Relaxed structures from a DFT study of Mn at the (11-23)[1-100] symmetric tilt grain boundary in hcp Ru

They can include metastable forms and reference structures, such as a clean host or a free molecule. Learned potentials proposed many of the starting structures, and made any amorphous part.

A periodic cell (MnRu155, net moment 2.5 μB), relaxed in r2SCAN with the first 21 atoms held:
156
Lattice="7.0255 -5.8839 0 7.0255 5.8839 0 0 0 26.038" pbc="T T T"
Ru 4.684 -3.165 0
Ru 9.367 -3.165 0
Ru 7.025 2.719 0
Ru 1.209 0.243 0.578
Ru 5.892 0.243 0.578
Ru 10.576 0.243 0.578
Ru 6.915 -2.147 1.208
Ru 4.573 3.737 1.208
Ru 9.257 3.737 1.208
Ru 6.079 -4.632 1.687
Ru 3.737 1.252 1.687
Ru 8.42 1.252 1.687
Ru 7.972 -4.632 24.351
Ru 5.631 1.252 24.351
Ru 10.314 1.252 24.351
Ru 7.135 -2.147 24.83
Ru 4.794 3.737 24.83
Ru 9.478 3.737 24.83
Ru 3.475 0.243 25.46
Ru 8.159 0.243 25.46
Ru 12.842 0.243 25.46
Ru 4.517 -1.291 2.035
Ru 9.202 -1.292 2.036
Ru 6.859 4.593 2.034
Ru 8.401 -3.756 2.559
Ru 6.059 2.128 2.56
Ru 10.742 2.127 2.559
Ru 2.167 -0.331 3.081
Ru 6.851 -0.331 3.081
Ru 11.534 -0.332 3.081
Ru 6.062 -2.787 3.596
Ru 3.721 3.098 3.596
Ru 8.403 3.098 3.595
Ru 6.86 -5.274 4.079
Ru 4.519 0.608 4.08
Ru 9.202 0.609 4.079
Ru 3.726 -1.874 4.542
Ru 8.41 -1.874 4.542
Ru 6.068 4.011 4.541
Ru 2.164 1.542 5.034
Ru 6.847 1.543 5.034
Ru 11.53 1.546 5.033
Ru 1.388 -0.923 5.53
Ru 6.072 -0.925 5.531
Ru 10.756 -0.925 5.53
Ru 6.854 -3.402 6.018
Ru 4.514 2.477 6.021
Ru 9.198 2.481 6.019
Ru 3.723 0 6.514
Ru 8.407 0.003 6.511
Ru 13.09 -0.002 6.512
Ru 4.512 -2.478 7
Ru 9.194 -2.477 6.998
Ru 6.855 3.405 7.001
Ru 1.389 0.926 7.487
Ru 6.072 0.927 7.492
Ru 10.754 0.925 7.49
Ru 2.161 -1.545 7.99
Ru 6.847 -1.539 7.984
Ru 11.53 -1.543 7.986
Ru 6.067 -4.005 8.478
Ru 3.727 1.872 8.473
Ru 8.411 1.874 8.475
Ru 9.2 -0.608 8.945
Ru 6.859 5.278 8.941
Ru 4.519 -0.61 8.955
Ru 3.715 -3.093 9.428
Ru 8.401 -3.096 9.425
Ru 6.068 2.788 9.427
Ru 2.174 0.334 9.932
Ru 6.854 0.335 9.947
Ru 11.533 0.333 9.931
Ru 6.061 -2.147 10.449
Ru 10.736 -2.123 10.46
Ru 8.404 3.76 10.464
Ru 6.854 -4.595 10.981
Ru 4.52 1.303 10.951
Ru 9.193 1.281 10.999
Ru 8.422 -1.267 11.344
Ru 6.055 4.644 11.334
Ru 3.712 -1.241 11.357
Ru 4.579 -3.73 11.807
Ru 9.268 -3.742 11.814
Ru 6.933 2.18 11.815
Mn 5.888 -0.268 12.395
Ru 10.596 -0.256 12.417
Ru 1.209 -0.249 12.411
Ru 7.031 -2.765 13.035
Ru 4.671 3.118 13.004
Ru 9.368 3.121 13.026
Ru 8.102 -0.283 13.609
Ru 12.836 -0.272 13.625
Ru 3.423 -0.298 13.668
Ru 9.468 -3.753 14.23
Ru 4.786 -3.747 14.222
Ru 7.121 2.15 14.225
Ru 5.638 -1.251 14.701
Ru 10.312 -1.252 14.691
Ru 8 4.638 14.697
Ru 9.521 1.274 15.048
Ru 7.191 -4.607 15.058
Ru 4.837 1.277 15.058
Ru 3.302 -2.146 15.578
Ru 7.981 -2.132 15.567
Ru 5.633 3.748 15.572
Ru 2.505 0.327 16.126
Ru 7.194 0.33 16.102
Ru 11.874 0.323 16.102
Ru 5.642 -3.096 16.609
Ru 10.326 -3.098 16.612
Ru 7.986 2.785 16.614
Ru 4.846 -0.61 17.098
Ru 9.526 -0.613 17.091
Ru 7.183 5.27 17.093
Ru 7.976 -4.015 17.565
Ru 5.639 1.871 17.56
Ru 10.319 1.864 17.563
Ru 2.518 -1.551 18.058
Ru 7.2 -1.548 18.051
Ru 11.883 -1.549 18.053
Ru 3.294 0.918 18.55
Ru 7.975 0.92 18.546
Ru 12.658 0.921 18.546
Ru 4.852 -2.485 19.037
Ru 9.536 -2.484 19.039
Ru 7.193 3.401 19.038
Ru 0.958 -0.002 19.528
Ru 5.642 -0.002 19.53
Ru 10.325 -0.002 19.527
Ru 7.192 -3.408 20.018
Ru 4.851 2.476 20.019
Ru 9.534 2.474 20.019
Ru 3.294 -0.93 20.51
Ru 7.977 -0.931 20.509
Ru 12.661 -0.93 20.51
Ru 2.519 1.54 21.005
Ru 7.203 1.539 21.004
Ru 11.886 1.54 21.004
Ru 5.641 -1.876 21.496
Ru 10.325 -1.876 21.497
Ru 7.983 4.007 21.496
Ru 7.19 -5.277 21.96
Ru 4.848 0.606 21.959
Ru 9.532 0.606 21.959
Ru 7.988 -2.786 22.442
Ru 5.647 3.098 22.442
Ru 10.33 3.097 22.443
Ru 2.517 -0.333 22.958
Ru 7.2 -0.333 22.957
Ru 11.884 -0.333 22.957
Ru 5.651 -3.758 23.479
Ru 3.308 2.126 23.48
Ru 7.993 2.126 23.479
Ru 4.85 -1.293 24.006
Ru 9.533 -1.293 24.007
Ru 7.192 4.591 24.006

A periodic cell (MnRu155, net moment 2.1 μB), relaxed in r2SCAN with the first 21 atoms held:
156
Lattice="7.0255 -5.8839 0 7.0255 5.8839 0 0 0 26.038" pbc="T T T"
Ru 4.684 -3.165 0
Ru 9.367 -3.165 0
Ru 7.025 2.719 0
Ru 1.209 0.243 0.578
Ru 5.892 0.243 0.578
Ru 10.576 0.243 0.578
Ru 6.915 -2.147 1.208
Ru 4.573 3.737 1.208
Ru 9.257 3.737 1.208
Ru 6.079 -4.632 1.687
Ru 3.737 1.252 1.687
Ru 8.42 1.252 1.687
Ru 7.972 -4.632 24.351
Ru 5.631 1.252 24.351
Ru 10.314 1.252 24.351
Ru 7.135 -2.147 24.83
Ru 4.794 3.737 24.83
Ru 9.478 3.737 24.83
Ru 3.475 0.243 25.46
Ru 8.159 0.243 25.46
Ru 12.842 0.243 25.46
Ru 4.518 -1.292 2.036
Ru 9.201 -1.291 2.034
Ru 6.86 4.591 2.035
Ru 8.401 -3.76 2.562
Ru 6.059 2.127 2.56
Ru 10.742 2.126 2.559
Ru 2.168 -0.332 3.081
Ru 6.851 -0.333 3.082
Ru 11.535 -0.332 3.08
Ru 6.062 -2.787 3.598
Ru 3.721 3.097 3.597
Ru 8.404 3.098 3.596
Ru 6.861 -5.276 4.079
Ru 4.519 0.606 4.08
Ru 9.202 0.607 4.078
Ru 3.725 -1.875 4.543
Ru 8.409 -1.876 4.543
Ru 6.069 4.008 4.543
Ru 2.163 1.543 5.033
Ru 6.848 1.537 5.037
Ru 11.531 1.54 5.033
Ru 1.389 -0.933 5.535
Ru 6.071 -0.93 5.534
Ru 10.756 -0.928 5.53
Ru 6.855 -3.408 6.023
Ru 4.514 2.477 6.019
Ru 9.197 2.476 6.025
Ru 3.724 -0.005 6.509
Ru 8.406 0 6.509
Ru 13.09 -0.002 6.508
Ru 4.513 -2.488 7.006
Ru 9.197 -2.482 7.001
Ru 6.855 3.401 7.005
Ru 1.389 0.925 7.491
Ru 6.074 0.922 7.489
Ru 10.755 0.923 7.487
Ru 2.163 -1.548 7.985
Ru 6.85 -1.547 7.992
Ru 11.527 -1.545 7.983
Ru 6.066 -4.016 8.485
Ru 3.723 1.87 8.478
Ru 8.412 1.861 8.487
Ru 4.522 -0.614 8.943
Ru 6.859 5.267 8.947
Ru 9.198 -0.61 8.953
Ru 3.726 -3.101 9.429
Ru 8.4 -3.108 9.419
Ru 6.049 2.794 9.43
Ru 2.167 0.323 9.933
Ru 6.852 0.338 9.931
Ru 11.53 0.315 9.94
Ru 6.07 -2.134 10.467
Ru 10.769 -2.148 10.46
Ru 8.396 3.756 10.459
Ru 6.865 -4.595 10.988
Ru 4.518 1.277 10.983
Ru 9.198 1.297 10.962
Ru 3.729 -1.26 11.335
Mn 8.397 -1.304 11.33
Ru 6.079 4.627 11.343
Ru 9.261 -3.754 11.807
Ru 4.582 -3.75 11.818
Ru 6.925 2.13 11.813
Ru 1.212 -0.258 12.434
Ru 5.878 -0.251 12.443
Ru 10.543 -0.277 12.402
Ru 7.03 -2.742 13.025
Ru 4.683 3.141 13.017
Ru 9.368 3.146 13.022
Ru 8.125 -0.251 13.591
Ru 3.472 -0.246 13.604
Ru 12.811 -0.247 13.607
Ru 4.788 -3.727 14.233
Ru 9.464 -3.734 14.223
Ru 7.13 2.155 14.228
Ru 5.635 -1.25 14.705
Ru 10.314 -1.247 14.687
Ru 7.965 4.635 14.7
Ru 9.528 1.292 15.043
Ru 7.185 -4.599 15.058
Ru 4.846 1.294 15.057
Ru 3.3 -2.126 15.579
Ru 7.987 -2.13 15.573
Ru 5.644 3.759 15.576
Ru 2.51 0.333 16.097
Ru 7.2 0.333 16.095
Ru 11.873 0.332 16.1
Ru 5.644 -3.097 16.617
Ru 10.326 -3.094 16.611
Ru 7.986 2.791 16.613
Ru 4.846 -0.608 17.095
Ru 9.528 -0.608 17.091
Ru 7.185 5.278 17.095
Ru 7.98 -4.009 17.56
Ru 5.639 1.873 17.559
Ru 10.32 1.875 17.558
Ru 2.517 -1.541 18.053
Ru 7.2 -1.541 18.052
Ru 11.884 -1.543 18.052
Ru 3.292 0.929 18.546
Ru 7.976 0.927 18.547
Ru 12.659 0.927 18.548
Ru 4.85 -2.479 19.038
Ru 9.535 -2.478 19.036
Ru 7.193 3.405 19.038
Ru 0.958 0.002 19.528
Ru 5.642 0.002 19.527
Ru 10.325 0.001 19.526
Ru 7.193 -3.403 20.017
Ru 4.851 2.48 20.017
Ru 9.535 2.48 20.017
Ru 3.293 -0.925 20.508
Ru 7.977 -0.926 20.507
Ru 12.661 -0.926 20.508
Ru 2.519 1.544 21.003
Ru 7.203 1.544 21.003
Ru 11.886 1.543 21.004
Ru 5.641 -1.872 21.497
Ru 10.325 -1.872 21.496
Ru 7.983 4.012 21.497
Ru 7.19 -5.275 21.959
Ru 4.848 0.609 21.958
Ru 9.532 0.609 21.958
Ru 7.988 -2.784 22.441
Ru 5.646 3.099 22.442
Ru 10.331 3.099 22.442
Ru 2.517 -0.331 22.957
Ru 7.201 -0.331 22.957
Ru 11.885 -0.331 22.957
Ru 5.65 -3.756 23.479
Ru 3.309 2.127 23.479
Ru 7.993 2.127 23.479
Ru 4.85 -1.292 24.006
Ru 9.534 -1.292 24.006
Ru 7.192 4.592 24.007

A periodic cell (MnRu155, net moment 2.4 μB), relaxed in r2SCAN with the first 21 atoms held:
156
Lattice="7.0255 -5.8839 0 7.0255 5.8839 0 0 0 26.038" pbc="T T T"
Ru 4.684 -3.165 0
Ru 9.367 -3.165 0
Ru 7.025 2.719 0
Ru 1.209 0.243 0.578
Ru 5.892 0.243 0.578
Ru 10.576 0.243 0.578
Ru 6.915 -2.147 1.208
Ru 4.573 3.737 1.208
Ru 9.257 3.737 1.208
Ru 6.079 -4.632 1.687
Ru 3.737 1.252 1.687
Ru 8.42 1.252 1.687
Ru 7.972 -4.632 24.351
Ru 5.631 1.252 24.351
Ru 10.314 1.252 24.351
Ru 7.135 -2.147 24.83
Ru 4.794 3.737 24.83
Ru 9.478 3.737 24.83
Ru 3.475 0.243 25.46
Ru 8.159 0.243 25.46
Ru 12.842 0.243 25.46
Ru 4.516 -1.292 2.035
Ru 9.199 -1.29 2.036
Ru 6.858 4.593 2.034
Ru 8.399 -3.756 2.559
Ru 6.057 2.127 2.56
Ru 10.74 2.126 2.56
Ru 2.163 -0.333 3.083
Ru 6.849 -0.331 3.081
Ru 11.531 -0.331 3.082
Ru 6.058 -2.785 3.595
Ru 3.716 3.099 3.598
Ru 8.4 3.1 3.597
Ru 6.855 -5.276 4.08
Ru 4.514 0.609 4.08
Ru 9.198 0.609 4.079
Ru 3.721 -1.871 4.542
Ru 8.404 -1.875 4.543
Ru 6.062 4.009 4.543
Ru 2.157 1.544 5.034
Ru 6.842 1.546 5.033
Ru 11.524 1.544 5.034
Ru 1.382 -0.925 5.53
Ru 6.065 -0.925 5.53
Ru 10.749 -0.929 5.535
Ru 6.847 -3.402 6.021
Ru 4.505 2.481 6.026
Ru 9.189 2.476 6.026
Ru 3.715 0.003 6.511
Ru 8.397 -0.001 6.512
Ru 13.083 0.001 6.51
Ru 4.504 -2.478 7
Ru 9.19 -2.476 7
Ru 6.844 3.403 7
Ru 1.376 0.929 7.488
Ru 6.06 0.925 7.49
Ru 10.745 0.929 7.492
Ru 2.149 -1.535 7.991
Ru 6.835 -1.541 7.982
Ru 11.515 -1.541 7.985
Ru 6.057 -4.011 8.475
Ru 3.711 1.867 8.491
Ru 8.397 1.875 8.479
Ru 4.51 -0.608 8.948
Ru 9.187 -0.611 8.945
Ru 6.848 5.279 8.949
Ru 3.708 -3.096 9.425
Ru 8.395 -3.092 9.436
Ru 6.044 2.789 9.425
Ru 2.161 0.316 9.921
Ru 6.828 0.329 9.935
Ru 11.535 0.336 9.939
Ru 6.049 -2.137 10.48
Ru 10.72 -2.115 10.466
Ru 8.39 3.756 10.464
Ru 6.805 -4.617 10.966
Ru 4.495 1.285 10.989
Ru 9.202 1.3 10.986
Ru 3.712 -1.24 11.334
Ru 8.374 -1.215 11.318
Ru 6.056 4.619 11.344
Ru 4.548 -3.736 11.821
Mn 9.24 -3.738 11.805
Ru 6.913 2.143 11.813
Ru 5.894 -0.255 12.423
Ru 10.576 -0.269 12.413
Ru 1.218 -0.22 12.421
Ru 7.09 -2.749 13.035
Ru 9.351 3.162 13.015
Ru 4.707 3.139 13.058
Ru 3.48 -0.254 13.614
Ru 8.154 -0.256 13.616
Ru 12.838 -0.264 13.608
Ru 4.809 -3.737 14.218
Ru 9.51 -3.744 14.22
Ru 7.143 2.145 14.23
Ru 5.66 -1.258 14.696
Ru 10.332 -1.251 14.694
Ru 7.983 4.637 14.704
Ru 7.203 -4.602 15.044
Ru 4.871 1.277 15.058
Ru 9.546 1.289 15.051
Ru 3.321 -2.131 15.574
Ru 8.009 -2.14 15.575
Ru 5.662 3.752 15.587
Ru 2.527 0.327 16.098
Ru 7.213 0.327 16.105
Ru 11.893 0.33 16.1
Ru 5.659 -3.1 16.613
Ru 10.34 -3.097 16.61
Ru 8.001 2.786 16.614
Ru 4.861 -0.615 17.092
Ru 9.544 -0.61 17.093
Ru 7.201 5.273 17.099
Ru 7.993 -4.014 17.558
Ru 5.652 1.867 17.562
Ru 10.337 1.87 17.56
Ru 11.895 -1.551 18.051
Ru 2.531 -1.546 18.051
Ru 7.214 -1.549 18.051
Ru 3.304 0.922 18.545
Ru 7.989 0.923 18.548
Ru 12.671 0.922 18.547
Ru 4.863 -2.481 19.037
Ru 9.546 -2.483 19.036
Ru 7.204 3.402 19.038
Ru 0.969 -0.002 19.529
Ru 5.652 -0.002 19.528
Ru 10.335 -0.001 19.528
Ru 7.203 -3.408 20.017
Ru 4.86 2.476 20.018
Ru 9.544 2.478 20.018
Ru 3.303 -0.929 20.508
Ru 7.986 -0.929 20.508
Ru 12.669 -0.929 20.508
Ru 2.527 1.541 21.003
Ru 7.21 1.541 21.004
Ru 11.894 1.54 21.003
Ru 5.648 -1.876 21.496
Ru 10.331 -1.875 21.495
Ru 7.989 4.008 21.496
Ru 7.195 -5.276 21.959
Ru 4.854 0.607 21.959
Ru 9.537 0.607 21.959
Ru 7.993 -2.787 22.442
Ru 5.651 3.098 22.442
Ru 10.335 3.098 22.442
Ru 2.52 -0.333 22.956
Ru 7.204 -0.333 22.957
Ru 11.888 -0.333 22.956
Ru 5.653 -3.758 23.479
Ru 3.311 2.126 23.479
Ru 7.995 2.126 23.479
Ru 4.852 -1.293 24.006
Ru 9.535 -1.293 24.006
Ru 7.194 4.591 24.007

A periodic cell (MnRu155, net moment 3.1 μB), relaxed in r2SCAN with the first 21 atoms held:
156
Lattice="7.0255 -5.8839 0 7.0255 5.8839 0 0 0 26.038" pbc="T T T"
Ru 4.684 -3.165 0
Ru 9.367 -3.165 0
Ru 7.025 2.719 0
Ru 1.209 0.243 0.578
Ru 5.892 0.243 0.578
Ru 10.576 0.243 0.578
Ru 6.915 -2.147 1.208
Ru 4.573 3.737 1.208
Ru 9.257 3.737 1.208
Ru 6.079 -4.632 1.687
Ru 3.737 1.252 1.687
Ru 8.42 1.252 1.687
Ru 7.972 -4.632 24.351
Ru 5.631 1.252 24.351
Ru 10.314 1.252 24.351
Ru 7.135 -2.147 24.83
Ru 4.794 3.737 24.83
Ru 9.478 3.737 24.83
Ru 3.475 0.243 25.46
Ru 8.159 0.243 25.46
Ru 12.842 0.243 25.46
Ru 4.514 -1.291 2.033
Ru 9.199 -1.291 2.034
Ru 6.857 4.592 2.032
Ru 8.398 -3.757 2.559
Ru 6.056 2.127 2.558
Ru 10.739 2.126 2.56
Ru 2.163 -0.331 3.08
Ru 6.846 -0.332 3.081
Ru 11.53 -0.332 3.081
Ru 6.056 -2.786 3.594
Ru 3.714 3.097 3.595
Ru 8.398 3.098 3.595
Ru 6.853 -5.279 4.08
Ru 4.512 0.607 4.078
Ru 9.195 0.608 4.079
Ru 3.718 -1.875 4.54
Ru 8.402 -1.876 4.543
Ru 6.06 4.009 4.539
Ru 2.155 1.542 5.034
Ru 6.839 1.543 5.032
Ru 11.522 1.542 5.032
Ru 1.378 -0.926 5.529
Ru 6.062 -0.927 5.528
Ru 10.746 -0.93 5.531
Ru 6.844 -3.405 6.017
Ru 4.503 2.481 6.02
Ru 9.184 2.479 6.02
Ru 3.711 0.001 6.508
Ru 8.393 -0.005 6.512
Ru 13.08 -0.001 6.508
Ru 4.499 -2.482 6.997
Ru 9.184 -2.481 7.005
Ru 6.841 3.398 7
Ru 1.374 0.927 7.49
Ru 6.056 0.925 7.49
Ru 10.739 0.925 7.485
Ru 2.146 -1.542 7.984
Ru 6.833 -1.541 7.984
Ru 11.512 -1.543 7.985
Ru 6.048 -4.012 8.466
Ru 3.71 1.865 8.486
Ru 8.39 1.871 8.48
Ru 4.501 -0.61 8.938
Ru 9.18 -0.612 8.942
Ru 6.847 5.279 8.945
Ru 3.701 -3.096 9.414
Ru 8.383 -3.099 9.434
Ru 6.045 2.787 9.422
Ru 2.15 0.326 9.938
Ru 6.822 0.324 9.939
Ru 11.516 0.323 9.932
Ru 6.034 -2.127 10.467
Ru 10.714 -2.131 10.468
Ru 8.387 3.75 10.461
Ru 6.825 -4.626 10.942
Ru 4.498 1.3 10.983
Ru 9.192 1.292 10.989
Ru 3.716 -1.252 11.333
Ru 8.369 -1.242 11.341
Ru 6.049 4.629 11.335
Ru 4.532 -3.75 11.812
Ru 9.24 -3.742 11.84
Ru 6.906 2.15 11.81
Ru 10.574 -0.265 12.43
Ru 1.197 -0.247 12.431
Ru 5.895 -0.245 12.406
Mn 7.023 -2.825 13.02
Ru 4.7 3.155 13.032
Ru 9.344 3.155 13.006
Ru 3.473 -0.265 13.609
Ru 8.149 -0.246 13.633
Ru 12.848 -0.247 13.607
Ru 9.512 -3.752 14.227
Ru 4.805 -3.742 14.199
Ru 7.138 2.151 14.229
Ru 10.327 -1.251 14.706
Ru 5.675 -1.241 14.697
Ru 7.995 4.629 14.704
Ru 7.219 -4.626 15.098
Ru 4.852 1.292 15.052
Ru 9.546 1.3 15.056
Ru 3.332 -2.129 15.572
Ru 8.012 -2.125 15.573
Ru 5.659 3.751 15.579
Ru 2.528 0.324 16.107
Ru 7.223 0.326 16.1
Ru 11.895 0.328 16.1
Ru 5.662 -3.097 16.605
Ru 10.344 -3.094 16.624
Ru 8 2.789 16.616
Ru 4.865 -0.61 17.096
Ru 9.545 -0.609 17.101
Ru 7.2 5.281 17.095
Ru 7.999 -4.01 17.573
Ru 5.656 1.872 17.558
Ru 10.337 1.867 17.552
Ru 2.534 -1.543 18.054
Ru 7.213 -1.54 18.056
Ru 11.9 -1.541 18.055
Ru 7.99 0.926 18.548
Ru 12.672 0.928 18.548
Ru 3.307 0.925 18.553
Ru 4.863 -2.481 19.033
Ru 9.548 -2.482 19.041
Ru 7.206 3.398 19.039
Ru 0.969 0 19.531
Ru 5.655 -0.003 19.526
Ru 10.337 0.002 19.531
Ru 7.203 -3.405 20.021
Ru 4.864 2.479 20.019
Ru 9.545 2.48 20.018
Ru 3.303 -0.93 20.508
Ru 7.987 -0.927 20.511
Ru 12.671 -0.926 20.51
Ru 2.529 1.543 21.006
Ru 7.211 1.544 21.007
Ru 11.895 1.543 21.004
Ru 5.648 -1.874 21.496
Ru 10.332 -1.872 21.499
Ru 7.991 4.011 21.5
Ru 7.196 -5.278 21.958
Ru 4.855 0.608 21.959
Ru 9.537 0.608 21.96
Ru 7.994 -2.784 22.444
Ru 5.652 3.099 22.443
Ru 10.337 3.099 22.443
Ru 2.522 -0.332 22.958
Ru 7.206 -0.332 22.957
Ru 11.889 -0.331 22.958
Ru 5.653 -3.756 23.479
Ru 3.312 2.126 23.479
Ru 7.995 2.127 23.48
Ru 4.852 -1.292 24.006
Ru 9.537 -1.292 24.009
Ru 7.194 4.592 24.009

A periodic cell (MnRu155, net moment 1.9 μB), relaxed in r2SCAN with the first 21 atoms held:
156
Lattice="7.0255 -5.8839 0 7.0255 5.8839 0 0 0 26.038" pbc="T T T"
Ru 4.684 -3.165 0
Ru 9.367 -3.165 0
Ru 7.025 2.719 0
Ru 1.209 0.243 0.578
Ru 5.892 0.243 0.578
Ru 10.576 0.243 0.578
Ru 6.915 -2.147 1.208
Ru 4.573 3.737 1.208
Ru 9.257 3.737 1.208
Ru 6.079 -4.632 1.687
Ru 3.737 1.252 1.687
Ru 8.42 1.252 1.687
Ru 7.972 -4.632 24.351
Ru 5.631 1.252 24.351
Ru 10.314 1.252 24.351
Ru 7.135 -2.147 24.83
Ru 4.794 3.737 24.83
Ru 9.478 3.737 24.83
Ru 3.475 0.243 25.46
Ru 8.159 0.243 25.46
Ru 12.842 0.243 25.46
Ru 4.518 -1.292 2.036
Ru 9.201 -1.292 2.033
Ru 6.857 4.595 2.034
Ru 8.4 -3.756 2.559
Ru 6.059 2.129 2.56
Ru 10.741 2.129 2.56
Ru 2.165 -0.329 3.08
Ru 6.849 -0.333 3.083
Ru 11.535 -0.33 3.08
Ru 6.06 -2.786 3.599
Ru 3.719 3.099 3.598
Ru 8.402 3.094 3.601
Ru 6.858 -5.275 4.079
Ru 4.516 0.609 4.078
Ru 9.2 0.61 4.082
Ru 3.724 -1.873 4.541
Ru 8.405 -1.872 4.54
Ru 6.066 4.01 4.541
Ru 2.161 1.544 5.035
Ru 6.845 1.542 5.037
Ru 11.528 1.54 5.037
Ru 1.386 -0.921 5.535
Ru 6.068 -0.927 5.527
Ru 10.754 -0.925 5.528
Ru 6.853 -3.405 6.025
Ru 4.509 2.482 6.02
Ru 9.194 2.481 6.021
Ru 3.718 0.002 6.512
Ru 8.403 -0.006 6.518
Ru 13.087 -0.002 6.513
Ru 4.509 -2.477 7.001
Ru 9.193 -2.468 6.998
Ru 6.851 3.403 7.004
Ru 1.382 0.924 7.49
Ru 6.059 0.933 7.49
Ru 10.759 0.932 7.49
Ru 2.156 -1.542 7.992
Ru 6.845 -1.535 7.981
Ru 11.521 -1.546 7.988
Ru 6.062 -4.016 8.477
Ru 3.726 1.869 8.483
Ru 8.402 1.875 8.479
Ru 4.513 -0.611 8.941
Ru 9.193 -0.599 8.932
Ru 6.858 5.279 8.944
Ru 3.713 -3.099 9.426
Mn 8.387 -3.108 9.395
Ru 6.055 2.787 9.427
Ru 6.843 0.329 9.937
Ru 11.525 0.329 9.935
Ru 2.161 0.325 9.957
Ru 6.047 -2.127 10.466
Ru 10.738 -2.136 10.459
Ru 8.396 3.751 10.468
Ru 6.842 -4.607 10.992
Ru 4.509 1.291 10.992
Ru 9.193 1.28 10.992
Ru 3.738 -1.257 11.334
Ru 8.397 -1.277 11.325
Ru 6.053 4.632 11.335
Ru 4.568 -3.739 11.813
Ru 9.231 -3.717 11.807
Ru 6.913 2.147 11.81
Ru 10.584 -0.259 12.425
Ru 1.209 -0.243 12.43
Ru 5.892 -0.247 12.439
Ru 7.009 -2.73 13.015
Ru 4.696 3.148 13.032
Ru 9.365 3.151 13.019
Ru 3.471 -0.258 13.605
Ru 8.163 -0.256 13.59
Ru 12.838 -0.256 13.608
Ru 4.794 -3.745 14.228
Ru 9.489 -3.748 14.213
Ru 7.136 2.138 14.226
Ru 5.634 -1.258 14.707
Ru 10.32 -1.256 14.701
Ru 7.978 4.628 14.702
Ru 7.195 -4.601 15.05
Ru 4.851 1.282 15.053
Ru 9.533 1.285 15.05
Ru 3.312 -2.133 15.578
Ru 8 -2.137 15.572
Ru 5.653 3.75 15.578
Ru 2.518 0.326 16.1
Ru 7.205 0.323 16.096
Ru 11.887 0.326 16.102
Ru 5.649 -3.102 16.613
Ru 10.331 -3.103 16.611
Ru 7.991 2.781 16.612
Ru 4.85 -0.613 17.098
Ru 9.535 -0.614 17.094
Ru 7.192 5.272 17.096
Ru 7.985 -4.015 17.558
Ru 5.645 1.868 17.56
Ru 10.327 1.869 17.56
Ru 2.522 -1.547 18.052
Ru 7.206 -1.547 18.051
Ru 11.89 -1.548 18.053
Ru 3.296 0.923 18.547
Ru 7.981 0.922 18.546
Ru 12.664 0.922 18.548
Ru 4.856 -2.483 19.038
Ru 9.539 -2.483 19.036
Ru 7.198 3.4 19.037
Ru 0.963 -0.003 19.528
Ru 5.647 -0.003 19.528
Ru 10.33 -0.003 19.527
Ru 7.197 -3.408 20.017
Ru 4.855 2.476 20.017
Ru 9.539 2.476 20.017
Ru 3.297 -0.93 20.508
Ru 7.981 -0.93 20.508
Ru 12.665 -0.929 20.508
Ru 2.522 1.54 21.004
Ru 7.206 1.54 21.003
Ru 11.89 1.54 21.004
Ru 5.644 -1.876 21.496
Ru 10.327 -1.875 21.496
Ru 7.986 4.008 21.496
Ru 7.192 -5.277 21.959
Ru 4.85 0.607 21.959
Ru 9.534 0.606 21.959
Ru 7.991 -2.787 22.441
Ru 5.649 3.097 22.442
Ru 10.332 3.097 22.442
Ru 2.519 -0.333 22.957
Ru 7.202 -0.333 22.957
Ru 11.886 -0.333 22.957
Ru 5.652 -3.758 23.479
Ru 3.31 2.126 23.479
Ru 7.994 2.126 23.479
Ru 4.851 -1.293 24.007
Ru 9.534 -1.293 24.006
Ru 7.193 4.591 24.007
